Relaxed point defects in Na23Ba6Ag (Fm-3m)

Each is one defect in a periodic cell, named by the atoms that it adds and removes. Nearby atoms may have rearranged, and its site needn't be the most stable one. Unless it was free, the lattice is the bulk crystal's, which may come from another functional.

One Ba vacancy (Ag2Ba11Na46), relaxed in r2SCAN:
59
Lattice="-8.6329 -8.6329 0 0 -17.2657 0 -17.2657 -17.2657 17.2657" pbc="T T T"
Na -4.327 -21.508 0
Ba -8.572 -20.645 0
Ag -8.624 -17.266 0
Ba -5.257 -17.266 0
Na -0.192 -17.266 0
Ba -8.572 -13.886 0
Na -4.327 -13.024 0
Na -10.669 -23.814 2.045
Na -10.669 -10.717 2.045
Na -6.602 -10.601 1.968
Na -6.602 -6.664 1.968
Na -2.987 -11.474 2.855
Na -2.987 -5.792 2.855
Na -5.63 -20.274 2.982
Na -5.63 -14.257 2.982
Ba -8.556 -17.266 3.381
Na -12.927 -25.899 4.312
Na -8.65 -21.555 4.266
Na -8.65 -12.976 4.266
Na -12.978 -17.266 4.406
Ba -8.639 -25.899 5.257
Na -11.61 -22.882 5.63
Na -5.665 -22.911 5.62
Na -11.61 -11.649 5.63
Na -5.665 -11.62 5.62
Na -15.224 -27.93 6.602
Na -15.224 -23.867 6.602
Na -10.654 -19.291 6.569
Na -10.654 -15.241 6.569
Ba -17.262 -31.153 8.633
Ba -12.006 -25.899 8.633
Na -12.943 -21.571 8.633
Ba -17.262 -20.644 8.633
Ag -17.262 -17.266 8.633
Ba -13.879 -17.266 8.633
Na -8.64 -17.266 8.633
Na -12.943 -12.961 8.633
Na -19.287 -27.924 10.697
Na -15.224 -27.93 10.664
Na -19.287 -23.874 10.697
Na -15.224 -23.867 10.664
Na -20.243 -31.515 11.636
Na -14.297 -31.544 11.646
Na -20.243 -20.282 11.636
Na -14.297 -20.253 11.646
Ba -17.272 -34.531 12.009
Na -12.978 -17.266 12.859
Na -21.56 -34.531 12.954
Na -17.283 -30.188 13
Na -17.283 -21.609 13
Ba -17.189 -25.899 13.885
Na -22.895 -37.54 14.284
Na -22.895 -31.523 14.284
Na -20.253 -28.74 14.41
Na -20.253 -23.058 14.41
Na -19.302 -32.447 15.221
Na -19.302 -19.35 15.221
Na -23.868 -27.867 15.298
Na -23.868 -23.93 15.298
